Relaxed structures from a DFT study of C at the Σ5 (310)[001] symmetric tilt grain boundary in bcc Mo

They can include metastable forms and reference structures, such as a clean host or a free molecule. Learned potentials proposed many of the starting structures, and made any amorphous part.

A periodic cell (CMo130), relaxed in r2SCAN with the first 15 atoms held:
131
Lattice="7.8769 4.9818 0 -7.8769 4.9818 0 0 0 26.3914" pbc="T T T"
Mo -4.726 4.444 0
Mo -1.575 4.444 0
Mo 1.575 4.444 0
Mo 4.726 4.444 0
Mo 0 9.426 0
Mo -1.998 1.502 1.194
Mo 1.153 1.502 1.194
Mo -3.573 6.484 1.194
Mo -0.422 6.484 1.194
Mo 2.728 6.484 1.194
Mo -1.153 1.502 25.198
Mo 1.998 1.502 25.198
Mo -2.728 6.484 25.198
Mo 0.422 6.484 25.198
Mo 3.573 6.484 25.198
Mo -3.469 3.493 2.107
Mo -0.318 3.493 2.108
Mo 2.833 3.494 2.107
Mo -1.893 8.475 2.108
Mo 1.257 8.475 2.107
Mo -0.335 0.48 3.105
Mo -5.061 5.462 3.105
Mo -1.911 5.461 3.104
Mo 1.24 5.462 3.105
Mo 4.391 5.462 3.104
Mo -1.902 2.487 4.11
Mo 1.249 2.487 4.109
Mo -3.477 7.469 4.109
Mo -0.326 7.469 4.109
Mo 2.825 7.469 4.11
Mo -6.627 4.469 5.091
Mo -3.477 4.47 5.092
Mo -0.326 4.47 5.091
Mo 2.825 4.469 5.091
Mo 5.976 4.469 5.092
Mo -0.327 1.475 6.082
Mo -5.053 6.457 6.084
Mo -1.903 6.457 6.081
Mo 1.248 6.457 6.084
Mo 4.399 6.457 6.082
Mo -5.052 3.473 7.091
Mo -1.902 3.472 7.09
Mo 1.249 3.473 7.088
Mo 4.4 3.472 7.088
Mo -0.325 8.454 7.087
Mo -6.624 5.459 8.083
Mo -3.476 5.461 8.083
Mo -0.325 5.461 8.082
Mo 2.825 5.46 8.083
Mo 5.978 5.459 8.081
Mo -3.473 2.461 9.064
Mo -0.322 2.462 9.059
Mo 2.828 2.462 9.065
Mo -1.896 7.441 9.061
Mo 1.256 7.444 9.068
Mo -5.055 4.468 10.073
Mo -1.908 4.467 10.068
Mo 1.24 4.469 10.064
Mo 4.393 4.465 10.059
Mo -0.328 9.446 10.061
Mo 1.264 1.449 11.063
Mo -1.877 1.453 11.054
Mo -3.464 6.432 11.069
Mo -0.311 6.438 11.065
Mo 2.844 6.438 11.071
Mo 2.74 3.445 11.983
Mo -3.549 3.453 11.989
Mo -0.423 3.45 11.98
Mo -1.969 8.412 11.974
Mo 1.167 8.433 12
Mo 1.533 5.468 13.142
Mo 4.744 5.456 13.099
Mo 0.003 0.519 13.167
Mo -4.752 5.512 13.169
Mo -1.591 5.486 13.167
Mo 3.59 3.34 14.339
Mo -2.78 3.46 14.415
Mo 0.35 3.453 14.39
Mo -1.123 8.435 14.377
Mo 1.985 8.434 14.41
Mo 3.401 6.079 15.157
Mo -1.279 1.448 15.286
Mo 1.849 1.498 15.288
Mo 0.315 6.429 15.299
Mo -2.784 6.473 15.306
C -4.353 2.933 15.796
Mo 1.858 4.424 16.335
Mo 5.088 4.445 16.328
Mo -1.259 4.503 16.322
Mo 0.332 9.476 16.311
Mo -4.413 4.796 16.421
Mo -2.862 2.475 17.279
Mo 0.288 2.481 17.326
Mo 3.473 2.544 17.347
Mo -1.222 7.47 17.328
Mo 1.933 7.474 17.285
Mo -6.006 5.513 18.347
Mo -2.796 5.508 18.349
Mo 0.329 5.486 18.309
Mo 3.475 5.472 18.306
Mo 6.622 5.484 18.305
Mo -4.4 3.516 19.306
Mo -1.253 3.499 19.307
Mo 1.894 3.503 19.319
Mo 5.057 3.502 19.316
Mo 0.332 8.478 19.302
Mo 0.314 1.503 20.317
Mo -4.401 6.494 20.318
Mo -1.24 6.486 20.32
Mo 1.905 6.488 20.291
Mo 5.048 6.487 20.291
Mo -5.975 4.49 21.307
Mo -2.822 4.488 21.309
Mo 0.327 4.494 21.303
Mo 3.477 4.496 21.297
Mo 6.629 4.494 21.302
Mo -1.248 2.507 22.284
Mo 1.903 2.506 22.289
Mo -2.821 7.487 22.289
Mo 0.329 7.488 22.282
Mo 3.479 7.487 22.279
Mo 0.335 0.492 23.289
Mo -4.391 5.474 23.287
Mo -1.239 5.473 23.29
Mo 1.911 5.476 23.282
Mo 5.062 5.475 23.282
Mo -2.837 3.499 24.289
Mo 0.314 3.501 24.286
Mo 3.465 3.503 24.286
Mo -1.261 8.483 24.287
Mo 1.891 8.482 24.288

A periodic cell (CMo130), relaxed in r2SCAN with the first 15 atoms held:
131
Lattice="7.8769 4.9818 0 -7.8769 4.9818 0 0 0 26.3914" pbc="T T T"
Mo -4.726 4.444 0
Mo -1.575 4.444 0
Mo 1.575 4.444 0
Mo 4.726 4.444 0
Mo 0 9.426 0
Mo -1.998 1.502 1.194
Mo 1.153 1.502 1.194
Mo -3.573 6.484 1.194
Mo -0.422 6.484 1.194
Mo 2.728 6.484 1.194
Mo -1.153 1.502 25.198
Mo 1.998 1.502 25.198
Mo -2.728 6.484 25.198
Mo 0.422 6.484 25.198
Mo 3.573 6.484 25.198
Mo -3.468 3.506 2.106
Mo -0.318 3.507 2.103
Mo 2.833 3.506 2.103
Mo -1.892 8.488 2.103
Mo 1.258 8.489 2.103
Mo -0.341 0.505 3.1
Mo -5.067 5.486 3.099
Mo -1.916 5.486 3.1
Mo 1.235 5.485 3.1
Mo 4.385 5.486 3.1
Mo -1.91 2.521 4.1
Mo 1.24 2.521 4.101
Mo -3.486 7.502 4.1
Mo -0.334 7.503 4.1
Mo 2.816 7.504 4.101
Mo -6.636 4.512 5.084
Mo -3.486 4.511 5.084
Mo -0.336 4.512 5.082
Mo 2.817 4.512 5.08
Mo 5.969 4.513 5.081
Mo -0.338 1.527 6.071
Mo -5.065 6.508 6.068
Mo -1.913 6.509 6.07
Mo 1.237 6.511 6.071
Mo 4.387 6.51 6.071
Mo -5.067 3.534 7.078
Mo -1.919 3.533 7.073
Mo 1.234 3.534 7.075
Mo 4.388 3.533 7.068
Mo -0.339 8.515 7.076
Mo -6.642 5.532 8.069
Mo -3.495 5.536 8.066
Mo -0.34 5.534 8.063
Mo 2.815 5.532 8.059
Mo 5.962 5.529 8.066
Mo -3.497 2.545 9.044
Mo -0.343 2.541 9.04
Mo 2.811 2.54 9.036
Mo -1.912 7.519 9.044
Mo 1.233 7.524 9.053
Mo -1.951 4.564 10.039
Mo 1.229 4.559 10.033
Mo 4.401 4.556 10.025
Mo -5.079 4.562 10.065
Mo -0.336 9.536 10.052
Mo -1.91 1.544 11.038
Mo 2.824 6.535 11.036
Mo 1.249 1.565 11.059
Mo -3.479 6.532 11.057
Mo -0.323 6.536 11.052
Mo -0.508 3.602 11.886
Mo 2.822 3.588 11.886
Mo -3.616 3.551 11.99
Mo -1.966 8.515 11.963
Mo 1.17 8.516 11.984
Mo -0.061 0.555 13.133
Mo 4.729 5.568 13.148
Mo -4.799 5.644 13.206
Mo -1.638 5.596 13.184
Mo 1.59 5.633 13.158
Mo 0.941 3.094 13.739
Mo 3.668 3.463 14.321
Mo -2.776 3.495 14.361
Mo -1.17 8.475 14.401
Mo 1.999 8.498 14.399
Mo -1.211 1.512 15.325
Mo -2.849 6.431 15.333
Mo 3.471 6.439 15.287
Mo 0.296 6.454 15.265
Mo 1.88 1.423 15.459
C 0.303 3.015 15.65
Mo 1.866 4.413 16.232
Mo -4.368 4.442 16.335
Mo -1.192 4.417 16.266
Mo 5.049 4.469 16.314
Mo 0.326 9.408 16.337
Mo -2.819 2.439 17.331
Mo 3.505 2.453 17.338
Mo -1.239 7.407 17.313
Mo 1.909 7.398 17.303
Mo 0.34 2.367 17.571
Mo -2.802 5.436 18.307
Mo 0.336 5.439 18.3
Mo 3.48 5.444 18.294
Mo 6.609 5.411 18.328
Mo -5.941 5.403 18.361
Mo -4.39 3.443 19.304
Mo 5.064 3.447 19.304
Mo -1.259 3.462 19.333
Mo 1.936 3.471 19.33
Mo 0.335 8.421 19.307
Mo -4.389 6.441 20.32
Mo -1.242 6.439 20.307
Mo 1.91 6.443 20.302
Mo 5.055 6.436 20.318
Mo 0.332 1.434 20.366
Mo -5.964 4.444 21.319
Mo 6.636 4.447 21.308
Mo -2.817 4.455 21.305
Mo 0.337 4.454 21.308
Mo 3.489 4.457 21.304
Mo -1.241 2.473 22.293
Mo 1.913 2.474 22.293
Mo -2.815 7.454 22.288
Mo 0.336 7.452 22.285
Mo 3.485 7.454 22.286
Mo 0.341 0.465 23.306
Mo -4.383 5.452 23.294
Mo -1.235 5.453 23.291
Mo 1.916 5.454 23.29
Mo 5.065 5.45 23.293
Mo -2.83 3.488 24.29
Mo 0.32 3.489 24.29
Mo 3.47 3.489 24.291
Mo -1.256 8.468 24.291
Mo 1.896 8.467 24.293

A periodic cell (CMo130), relaxed in r2SCAN with the first 15 atoms held:
131
Lattice="7.8769 4.9818 0 -7.8769 4.9818 0 0 0 26.3914" pbc="T T T"
Mo -4.726 4.444 0
Mo -1.575 4.444 0
Mo 1.575 4.444 0
Mo 4.726 4.444 0
Mo 0 9.426 0
Mo -1.998 1.502 1.194
Mo 1.153 1.502 1.194
Mo -3.573 6.484 1.194
Mo -0.422 6.484 1.194
Mo 2.728 6.484 1.194
Mo -1.153 1.502 25.198
Mo 1.998 1.502 25.198
Mo -2.728 6.484 25.198
Mo 0.422 6.484 25.198
Mo 3.573 6.484 25.198
Mo -3.471 3.497 2.112
Mo -0.321 3.497 2.106
Mo 2.832 3.497 2.11
Mo -1.897 8.48 2.109
Mo 1.257 8.479 2.105
Mo -0.338 0.488 3.103
Mo -5.062 5.471 3.114
Mo -1.918 5.47 3.113
Mo 1.236 5.47 3.104
Mo 4.388 5.467 3.11
Mo -1.912 2.497 4.111
Mo 1.24 2.498 4.103
Mo -3.483 7.48 4.128
Mo -0.328 7.478 4.101
Mo 2.824 7.478 4.11
Mo -6.628 4.484 5.08
Mo -3.482 4.486 5.107
Mo -0.335 4.483 5.081
Mo 2.82 4.481 5.093
Mo 5.969 4.481 5.092
Mo -0.35 1.491 6.079
Mo -5.081 6.475 6.089
Mo -1.891 6.474 6.086
Mo 1.256 6.474 6.079
Mo 4.391 6.458 6.1
Mo -0.29 8.479 7.05
Mo -5.044 3.486 7.094
Mo -1.925 3.489 7.094
Mo 1.201 3.498 7.058
Mo 4.393 3.461 7.141
Mo -6.663 5.446 8.075
Mo -0.3 5.444 8.075
Mo -3.481 5.521 8.121
Mo 2.81 5.477 8.095
Mo 5.979 5.477 8.094
Mo -3.483 2.481 9.085
Mo -0.431 2.483 9.087
Mo 2.443 2.477 9.107
C -3.487 7.476 9.092
Mo -1.539 7.472 9.084
Mo 1.339 7.46 9.09
Mo 4.38 4.448 10.071
Mo -5.075 4.493 10.096
Mo -1.903 4.495 10.095
Mo 1.208 4.526 10.126
Mo -0.312 9.508 10.122
Mo -3.485 6.48 11.031
Mo -1.912 1.481 11.107
Mo 2.852 6.472 11.105
Mo 1.218 1.481 11.164
Mo -0.285 6.466 11.157
Mo -3.566 3.505 12.001
Mo -0.443 3.487 12.028
Mo 2.71 3.496 12.03
Mo -1.988 8.446 12.018
Mo 1.173 8.467 12.026
Mo -0.009 0.523 13.236
Mo -4.703 5.531 13.216
Mo -1.596 5.519 13.229
Mo 1.575 5.518 13.219
Mo 4.713 5.497 13.198
Mo -2.735 3.462 14.401
Mo 0.418 3.465 14.406
Mo 3.563 3.466 14.41
Mo -1.168 8.445 14.394
Mo 1.992 8.455 14.408
Mo -1.265 1.47 15.324
Mo 1.888 1.477 15.322
Mo -2.84 6.452 15.331
Mo 0.314 6.456 15.327
Mo 3.466 6.456 15.319
Mo -4.396 4.485 16.319
Mo -1.246 4.483 16.32
Mo 1.906 4.49 16.32
Mo 5.058 4.487 16.321
Mo 0.333 9.469 16.322
Mo -2.827 2.479 17.324
Mo 0.325 2.479 17.325
Mo 3.474 2.478 17.326
Mo -1.251 7.46 17.323
Mo 1.9 7.46 17.325
Mo -5.976 5.477 18.307
Mo -2.826 5.475 18.309
Mo 0.325 5.476 18.309
Mo 3.476 5.477 18.307
Mo 6.627 5.476 18.308
Mo -4.401 3.486 19.298
Mo -1.25 3.485 19.299
Mo 1.901 3.486 19.3
Mo 5.052 3.486 19.3
Mo 0.326 8.468 19.299
Mo 0.326 1.486 20.306
Mo -4.4 6.468 20.307
Mo -1.249 6.469 20.306
Mo 1.902 6.469 20.307
Mo 5.052 6.469 20.307
Mo -5.973 4.479 21.298
Mo -2.822 4.478 21.299
Mo 0.328 4.478 21.298
Mo 3.479 4.479 21.298
Mo 6.63 4.478 21.298
Mo -1.248 2.495 22.281
Mo 1.902 2.495 22.281
Mo -2.824 7.477 22.281
Mo 0.327 7.477 22.281
Mo 3.478 7.477 22.281
Mo 0.334 0.486 23.285
Mo -4.392 5.468 23.286
Mo -1.241 5.467 23.285
Mo 1.91 5.468 23.286
Mo 5.061 5.468 23.285
Mo -2.834 3.497 24.284
Mo 0.317 3.497 24.284
Mo 3.467 3.497 24.284
Mo -1.259 8.478 24.284
Mo 1.892 8.479 24.284

A periodic cell (CMo129), relaxed in r2SCAN with the first 15 atoms held:
130
Lattice="7.8769 4.9818 0 -7.8769 4.9818 0 0 0 26.3914" pbc="T T T"
Mo -4.726 4.444 0
Mo -1.575 4.444 0
Mo 1.575 4.444 0
Mo 4.726 4.444 0
Mo 0 9.426 0
Mo -1.998 1.502 1.194
Mo 1.153 1.502 1.194
Mo -3.573 6.484 1.194
Mo -0.422 6.484 1.194
Mo 2.728 6.484 1.194
Mo -1.153 1.502 25.198
Mo 1.998 1.502 25.198
Mo -2.728 6.484 25.198
Mo 0.422 6.484 25.198
Mo 3.573 6.484 25.198
Mo -3.463 3.504 2.125
Mo -0.311 3.504 2.121
Mo 2.84 3.504 2.127
Mo -1.887 8.486 2.123
Mo 1.265 8.487 2.122
Mo -0.324 0.495 3.121
Mo -5.05 5.478 3.123
Mo -1.901 5.48 3.125
Mo 1.252 5.477 3.12
Mo 4.402 5.476 3.122
Mo -1.888 2.507 4.128
Mo 1.265 2.506 4.131
Mo -3.466 7.49 4.138
Mo -0.315 7.488 4.132
Mo 2.838 7.489 4.129
Mo -6.604 4.496 5.121
Mo -3.455 4.499 5.127
Mo -0.305 4.492 5.115
Mo 2.848 4.494 5.127
Mo 5.995 4.494 5.118
Mo -0.299 1.503 6.112
Mo -5.022 6.49 6.12
Mo -1.877 6.49 6.128
Mo 1.273 6.483 6.104
Mo 4.428 6.482 6.114
Mo -5.022 3.506 7.12
Mo -1.872 3.504 7.115
Mo 1.283 3.5 7.124
Mo 4.428 3.51 7.15
Mo -0.299 8.485 7.117
Mo -6.597 5.494 8.123
Mo -0.295 5.496 8.098
Mo 2.87 5.499 8.124
Mo 6.008 5.492 8.126
Mo -3.447 5.512 8.152
Mo -3.434 2.49 9.09
Mo -0.289 2.504 9.086
Mo 2.883 2.512 9.147
Mo -1.848 7.5 9.128
Mo 1.294 7.483 9.075
Mo -4.992 4.529 10.085
Mo -1.862 4.526 10.102
Mo 1.269 4.531 10.084
Mo -0.315 9.482 10.101
Mo 4.463 4.486 10.257
Mo -1.824 1.506 11.089
Mo 1.311 1.484 11.083
Mo -0.277 6.501 11.073
Mo 2.875 6.491 11.103
Mo -3.297 6.687 11.352
Mo 1.222 8.494 11.93
Mo -3.518 3.52 11.968
Mo -0.398 3.482 11.998
Mo 2.552 3.536 12.074
C 4.725 3.583 12.338
Mo 4.729 5.541 13.101
Mo 0.021 0.528 13.195
Mo -4.72 5.465 13.2
Mo -1.569 5.482 13.234
Mo 1.501 5.613 13.221
Mo -1.303 8.182 13.338
Mo -2.814 3.422 14.396
Mo 3.595 3.401 14.369
Mo 0.395 3.468 14.397
Mo 1.9 8.42 14.374
Mo -1.311 1.417 15.243
Mo 1.845 1.447 15.28
Mo -2.888 6.407 15.332
Mo 3.407 6.421 15.27
Mo 0.197 6.472 15.284
Mo 0.247 9.426 16.215
Mo -4.463 4.445 16.29
Mo -1.293 4.439 16.288
Mo 5.035 4.443 16.251
Mo 1.873 4.459 16.284
Mo -2.872 2.438 17.283
Mo 0.28 2.443 17.282
Mo 3.433 2.446 17.29
Mo -1.296 7.445 17.253
Mo 1.848 7.433 17.288
Mo -2.866 5.438 18.287
Mo 0.293 5.448 18.275
Mo 3.442 5.448 18.261
Mo 6.59 5.447 18.255
Mo -6.02 5.452 18.267
Mo -4.438 3.458 19.266
Mo -1.283 3.46 19.27
Mo 1.871 3.461 19.266
Mo 5.021 3.461 19.266
Mo 0.29 8.445 19.255
Mo 0.296 1.466 20.272
Mo -4.428 6.448 20.284
Mo 1.869 6.449 20.281
Mo 5.023 6.448 20.274
Mo -1.279 6.453 20.264
Mo -6 4.465 21.267
Mo -2.847 4.463 21.276
Mo 0.306 4.463 21.273
Mo 3.455 4.467 21.266
Mo 6.605 4.463 21.272
Mo -1.265 2.481 22.262
Mo 1.886 2.482 22.26
Mo -2.839 7.464 22.26
Mo 0.311 7.465 22.256
Mo 3.461 7.463 22.26
Mo 0.323 0.479 23.27
Mo -4.403 5.459 23.274
Mo -1.252 5.462 23.269
Mo 1.898 5.46 23.272
Mo 5.05 5.46 23.269
Mo -2.838 3.492 24.271
Mo 0.312 3.494 24.271
Mo 3.464 3.495 24.267
Mo -1.264 8.476 24.27
Mo 1.887 8.475 24.268

A slab (CMo130), relaxed in r2SCAN with the first 15 atoms held:
131
Lattice="7.8769 4.9818 0 -7.8769 4.9818 0 0 0 37.72" pbc="T T F"
Mo -1.161 1.522 17.173
Mo 1.989 1.522 17.173
Mo -2.737 6.504 17.173
Mo 0.414 6.504 17.173
Mo 3.565 6.504 17.173
Mo -4.721 4.457 18.357
Mo -1.57 4.457 18.357
Mo 1.581 4.457 18.357
Mo 4.732 4.457 18.357
Mo 0.005 9.439 18.357
Mo -1.973 1.498 19.564
Mo 1.178 1.498 19.564
Mo -3.548 6.48 19.564
Mo -0.397 6.48 19.564
Mo 2.754 6.48 19.564
Mo -2.824 3.407 6.492
Mo 0.327 3.407 6.492
Mo 3.478 3.407 6.492
Mo -1.248 8.389 6.492
Mo 1.902 8.389 6.492
Mo -1.252 1.571 7.281
Mo 1.899 1.571 7.281
Mo -2.827 6.553 7.281
Mo 0.324 6.553 7.282
Mo 3.475 6.553 7.281
Mo -4.404 4.505 8.245
Mo -1.253 4.505 8.245
Mo 1.898 4.505 8.245
Mo 5.049 4.505 8.245
Mo 0.323 9.487 8.245
Mo -2.825 2.498 9.289
Mo 0.326 2.498 9.289
Mo 3.476 2.498 9.289
Mo -1.25 7.48 9.289
Mo 1.901 7.48 9.289
Mo -5.977 5.487 10.256
Mo -2.826 5.487 10.256
Mo 0.324 5.487 10.256
Mo 3.475 5.487 10.256
Mo 6.626 5.487 10.256
Mo -4.399 3.505 11.27
Mo -1.249 3.505 11.27
Mo 1.902 3.505 11.27
Mo 5.053 3.505 11.27
Mo 0.327 8.487 11.27
Mo 0.32 1.515 12.264
Mo -4.406 6.497 12.265
Mo -1.255 6.497 12.265
Mo 1.896 6.497 12.265
Mo 5.046 6.497 12.264
Mo -5.982 4.505 13.257
Mo -2.831 4.506 13.257
Mo 0.32 4.506 13.257
Mo 3.471 4.506 13.257
Mo 6.622 4.506 13.257
Mo -1.253 2.52 14.249
Mo 1.898 2.519 14.248
Mo -2.828 7.501 14.248
Mo 0.323 7.501 14.249
Mo 3.474 7.502 14.248
Mo 0.328 0.511 15.247
Mo -4.399 5.493 15.247
Mo -1.248 5.492 15.247
Mo 1.903 5.492 15.247
Mo 5.054 5.493 15.246
Mo -2.841 3.52 16.249
Mo 0.31 3.52 16.249
Mo 3.461 3.52 16.25
Mo -1.265 8.501 16.249
Mo 1.885 8.502 16.249
Mo -3.456 3.494 20.47
Mo -0.305 3.494 20.467
Mo 2.845 3.494 20.466
Mo -1.881 8.477 20.472
Mo 1.27 8.473 20.466
Mo -0.32 0.481 21.473
Mo -5.047 5.462 21.473
Mo -1.896 5.463 21.474
Mo 1.256 5.464 21.479
Mo 4.407 5.462 21.474
Mo -1.887 2.494 22.481
Mo 1.264 2.493 22.488
Mo -3.465 7.475 22.481
Mo -0.312 7.474 22.484
Mo 2.837 7.474 22.484
Mo -6.61 4.474 23.455
Mo -3.459 4.479 23.467
Mo -0.307 4.478 23.46
Mo 2.841 4.478 23.46
Mo 5.992 4.479 23.468
Mo -0.308 1.487 24.457
Mo -5.037 6.47 24.457
Mo -1.885 6.466 24.457
Mo 1.266 6.471 24.471
Mo 4.417 6.466 24.457
Mo -5.04 3.486 25.461
Mo -1.893 3.482 25.458
Mo 1.258 3.493 25.469
Mo 4.41 3.482 25.458
Mo -0.319 8.468 25.461
Mo -6.618 5.46 26.434
Mo -3.463 5.474 26.465
Mo -0.317 5.476 26.461
Mo 2.836 5.477 26.461
Mo 5.98 5.475 26.465
Mo -3.462 2.469 27.45
Mo -0.33 2.492 27.447
Mo 2.858 2.494 27.446
Mo -1.886 7.451 27.449
Mo 1.264 7.46 27.471
Mo -5.01 4.448 28.445
Mo -1.883 4.456 28.426
Mo 4.412 4.456 28.426
Mo -0.337 9.43 28.445
Mo 1.265 4.476 28.479
Mo 1.263 1.451 29.311
Mo -1.883 1.497 29.493
Mo -3.468 6.479 29.493
Mo -0.325 6.467 29.489
Mo 2.851 6.466 29.491
Mo -3.434 3.548 30.421
Mo -1.924 8.528 30.422
Mo 1.26 8.535 30.439
Mo -0.242 3.474 30.499
Mo 2.763 3.474 30.501
Mo 1.262 5.707 31.247
Mo -0.216 0.62 31.265
Mo -1.927 5.357 31.251
Mo 4.454 5.357 31.251
Mo -5.136 5.601 31.264
C 1.261 2.165 31.403

A slab (CMo129), relaxed in r2SCAN with the first 15 atoms held:
130
Lattice="7.8769 4.9818 0 -7.8769 4.9818 0 0 0 37.72" pbc="T T F"
Mo -1.161 1.522 17.173
Mo 1.989 1.522 17.173
Mo -2.737 6.504 17.173
Mo 0.414 6.504 17.173
Mo 3.565 6.504 17.173
Mo -4.721 4.457 18.357
Mo -1.57 4.457 18.357
Mo 1.581 4.457 18.357
Mo 4.732 4.457 18.357
Mo 0.005 9.439 18.357
Mo -1.973 1.498 19.564
Mo 1.178 1.498 19.564
Mo -3.548 6.48 19.564
Mo -0.397 6.48 19.564
Mo 2.754 6.48 19.564
Mo -2.823 3.407 6.493
Mo 0.328 3.407 6.493
Mo 3.478 3.407 6.493
Mo -1.248 8.389 6.493
Mo 1.903 8.389 6.493
Mo -1.251 1.571 7.282
Mo 1.9 1.571 7.282
Mo -2.826 6.553 7.282
Mo 0.324 6.553 7.282
Mo 3.475 6.553 7.282
Mo -4.403 4.505 8.246
Mo -1.252 4.505 8.246
Mo 1.899 4.505 8.246
Mo 5.049 4.505 8.246
Mo 0.323 9.487 8.246
Mo -2.825 2.498 9.29
Mo 0.326 2.498 9.289
Mo 3.477 2.498 9.289
Mo -1.249 7.48 9.29
Mo 1.901 7.48 9.29
Mo -5.977 5.487 10.257
Mo -2.826 5.487 10.257
Mo 0.325 5.487 10.257
Mo 3.476 5.487 10.257
Mo 6.627 5.487 10.257
Mo -4.399 3.505 11.27
Mo -1.248 3.505 11.27
Mo 1.903 3.505 11.27
Mo 5.053 3.505 11.27
Mo 0.327 8.487 11.27
Mo 0.321 1.515 12.265
Mo -4.405 6.497 12.265
Mo -1.255 6.497 12.265
Mo 1.896 6.497 12.265
Mo 5.047 6.497 12.265
Mo -5.981 4.506 13.258
Mo -2.83 4.505 13.257
Mo 0.32 4.506 13.257
Mo 3.471 4.506 13.257
Mo 6.622 4.506 13.257
Mo -1.252 2.519 14.249
Mo 1.898 2.519 14.249
Mo -2.828 7.501 14.249
Mo 0.323 7.501 14.249
Mo 3.474 7.501 14.249
Mo 0.328 0.51 15.247
Mo -4.398 5.492 15.247
Mo -1.247 5.493 15.247
Mo 1.903 5.493 15.247
Mo 5.054 5.492 15.247
Mo -2.841 3.52 16.249
Mo 0.31 3.52 16.249
Mo 3.461 3.52 16.249
Mo -1.265 8.502 16.249
Mo 1.886 8.502 16.249
Mo -3.455 3.492 20.466
Mo -0.305 3.493 20.467
Mo 2.846 3.493 20.468
Mo -1.88 8.475 20.469
Mo 1.27 8.475 20.469
Mo -0.319 0.48 21.474
Mo -5.045 5.463 21.474
Mo -1.894 5.461 21.475
Mo 1.256 5.462 21.474
Mo 4.407 5.461 21.474
Mo -1.889 2.491 22.48
Mo 1.263 2.492 22.485
Mo -3.464 7.476 22.484
Mo -0.313 7.475 22.484
Mo 2.837 7.475 22.485
Mo -6.612 4.476 23.462
Mo -3.462 4.478 23.461
Mo -0.307 4.479 23.461
Mo 2.843 4.476 23.461
Mo 5.993 4.476 23.465
Mo -0.308 1.483 24.454
Mo -5.036 6.47 24.463
Mo -1.885 6.468 24.459
Mo 1.267 6.47 24.463
Mo 4.416 6.464 24.454
Mo -1.892 3.467 25.449
Mo -5.042 3.486 25.462
Mo 1.258 3.486 25.463
Mo 4.408 3.488 25.465
Mo -0.316 8.47 25.464
Mo -3.478 5.484 26.446
Mo -0.306 5.484 26.445
Mo -6.618 5.469 26.46
Mo 2.833 5.47 26.46
Mo 5.985 5.465 26.46
Mo -3.473 2.461 27.441
Mo -0.299 2.461 27.441
Mo 2.846 2.471 27.466
Mo -1.887 7.444 27.479
Mo 1.258 7.452 27.467
Mo -1.886 4.432 28.299
Mo -5.017 4.462 28.45
Mo 4.414 4.454 28.44
Mo -0.312 9.435 28.439
Mo 1.244 4.462 28.451
Mo -1.887 1.504 29.493
Mo 1.279 1.498 29.48
Mo -3.403 6.438 29.534
Mo -0.372 6.442 29.531
Mo 2.823 6.482 29.479
Mo 2.848 3.532 30.426
Mo -3.415 3.606 30.393
Mo -0.376 3.609 30.389
C -1.892 5.089 30.39
Mo 1.244 8.51 30.427
Mo -1.894 8.593 30.46
Mo -0.323 0.412 31.233
Mo 4.425 5.4 31.234
Mo -5.169 5.462 31.231
Mo 1.394 5.463 31.231
